Relaxed structures: LaYSn2Sb2O12

Biaxial strain was applied to LaYSn2Sb2O12 in the (0001) plane. Positive strain is tensile. The atoms and the rest of the lattice relaxed, so that the only stress is the imposed one.

LaYSn2Sb2O12 (P31m), relaxed in TPSS (VASP):
{"group": "P31m", "cell": {"a": 5.358, "c": 10.258}, "sites": [["La", "1a", 0, 0, 0.4789], ["O", "3c", 0, 0.3483, 0.1291], ["O", "3c", 0, 0.3755, 0.6518], ["O", "3c", 0, 0.6368, 0.3558], ["O", "3c", 0, 0.6391, 0.8647], ["Sb", "2b", "1/3", "2/3", 0.7595], ["Sn", "2b", "1/3", "2/3", 0.2404], ["Y", "1a", 0, 0, 0.0172]]}

LaYSn2Sb2O12 (P31m), +0.75% biaxial strain in the (0001) plane, relaxed in r2SCAN (VASP):
{"group": "P31m", "cell": {"a": 5.362, "c": 10.091}, "sites": [["La", "1a", 0, 0, 0.4784], ["O", "3c", 0, 0.3494, 0.1296], ["O", "3c", 0, 0.3773, 0.652], ["O", "3c", 0, 0.6342, 0.3553], ["O", "3c", 0, 0.6381, 0.8647], ["Sb", "2b", "1/3", "2/3", 0.7596], ["Sn", "2b", "1/3", "2/3", 0.2402], ["Y", "1a", 0, 0, 0.0172]]}

LaYSn2Sb2O12 (P31m), +0.75% biaxial strain in the (0001) plane, relaxed in PBEsol (VASP):
{"group": "P31m", "cell": {"a": 5.366, "c": 10.039}, "sites": [["La", "1a", 0, 0, 0.4787], ["O", "3c", 0, 0.3483, 0.1288], ["O", "3c", 0, 0.3757, 0.65], ["O", "3c", 0, 0.6358, 0.3566], ["O", "3c", 0, 0.6394, 0.866], ["Sb", "2b", "1/3", "2/3", 0.7593], ["Sn", "2b", "1/3", "2/3", 0.2405], ["Y", "1a", 0, 0, 0.0175]]}

LaYSn2Sb2O12 (P31m), +1.5% biaxial strain in the (0001) plane, relaxed in r2SCAN (VASP):
{"group": "P31m", "cell": {"a": 5.402, "c": 10.001}, "sites": [["La", "1a", 0, 0, 0.4778], ["O", "3c", 0, 0.3492, 0.1296], ["O", "3c", 0, 0.3781, 0.6516], ["O", "3c", 0, 0.6336, 0.3555], ["O", "3c", 0, 0.6377, 0.865], ["Sb", "2b", "1/3", "2/3", 0.7595], ["Sn", "2b", "1/3", "2/3", 0.2403], ["Y", "1a", 0, 0, 0.0174]]}

LaYSn2Sb2O12 (P31m), +1.5% biaxial strain in the (0001) plane, relaxed in PBEsol (VASP):
{"group": "P31m", "cell": {"a": 5.406, "c": 9.947}, "sites": [["La", "1a", 0, 0, 0.4781], ["O", "3c", 0, 0.3481, 0.1288], ["O", "3c", 0, 0.3764, 0.6496], ["O", "3c", 0, 0.6352, 0.3568], ["O", "3c", 0, 0.6391, 0.8663], ["Sb", "2b", "1/3", "2/3", 0.7593], ["Sn", "2b", "1/3", "2/3", 0.2406], ["Y", "1a", 0, 0, 0.0177]]}

LaYSn2Sb2O12 (P31m), +2.25% biaxial strain in the (0001) plane, relaxed in r2SCAN (VASP):
{"group": "P31m", "cell": {"a": 5.441, "c": 9.911}, "sites": [["La", "1a", 0, 0, 0.4772], ["O", "3c", 0, 0.3489, 0.1297], ["O", "3c", 0, 0.3786, 0.6512], ["O", "3c", 0, 0.633, 0.3558], ["O", "3c", 0, 0.6374, 0.8652], ["Sb", "2b", "1/3", "2/3", 0.7595], ["Sn", "2b", "1/3", "2/3", 0.2404], ["Y", "1a", 0, 0, 0.0176]]}

LaYSn2Sb2O12 (P31m), +2.25% biaxial strain in the (0001) plane, relaxed in PBEsol (VASP):
{"group": "P31m", "cell": {"a": 5.445, "c": 9.855}, "sites": [["La", "1a", 0, 0, 0.4775], ["O", "3c", 0, 0.3478, 0.1289], ["O", "3c", 0, 0.377, 0.6492], ["O", "3c", 0, 0.6347, 0.3571], ["O", "3c", 0, 0.6388, 0.8665], ["Sb", "2b", "1/3", "2/3", 0.7592], ["Sn", "2b", "1/3", "2/3", 0.2406], ["Y", "1a", 0, 0, 0.0179]]}

LaYSn2Sb2O12 (P31m), +2.25% biaxial strain in the (0001) plane, relaxed in TPSS (VASP):
{"group": "P31m", "cell": {"a": 5.478, "c": 9.991}, "sites": [["La", "1a", 0, 0, 0.477], ["O", "3c", 0, 0.3475, 0.1293], ["O", "3c", 0, 0.3778, 0.6507], ["O", "3c", 0, 0.6351, 0.3563], ["O", "3c", 0, 0.6379, 0.8655], ["Sb", "2b", "1/3", "2/3", 0.7594], ["Sn", "2b", "1/3", "2/3", 0.2404], ["Y", "1a", 0, 0, 0.018]]}

LaYSn2Sb2O12 (P31m), +2.25% biaxial strain in the (0001) plane, other dimensions held, relaxed in r2SCAN (VASP):
{"group": "P31m", "cell": {"a": 5.441, "c": 10.181}, "sites": [["La", "1a", 0, 0, 0.4755], ["O", "3c", 0, 0.3482, 0.1312], ["O", "3c", 0, 0.3792, 0.6536], ["O", "3c", 0, 0.6353, 0.353], ["O", "3c", 0, 0.6362, 0.8642], ["Sb", "2b", "1/3", "2/3", 0.76], ["Sn", "2b", "1/3", "2/3", 0.2398], ["Y", "1a", 0, 0, 0.019]]}

LaYSn2Sb2O12 (P31m), +2.25% biaxial strain in the (0001) plane, other dimensions held, relaxed in PBEsol (VASP):
{"group": "P31m", "cell": {"a": 5.445, "c": 10.13}, "sites": [["La", "1a", 0, 0, 0.4759], ["O", "3c", 0, 0.3469, 0.1306], ["O", "3c", 0, 0.3775, 0.6515], ["O", "3c", 0, 0.6371, 0.3543], ["O", "3c", 0, 0.6375, 0.8653], ["Sb", "2b", "1/3", "2/3", 0.7596], ["Sn", "2b", "1/3", "2/3", 0.2402], ["Y", "1a", 0, 0, 0.0194]]}
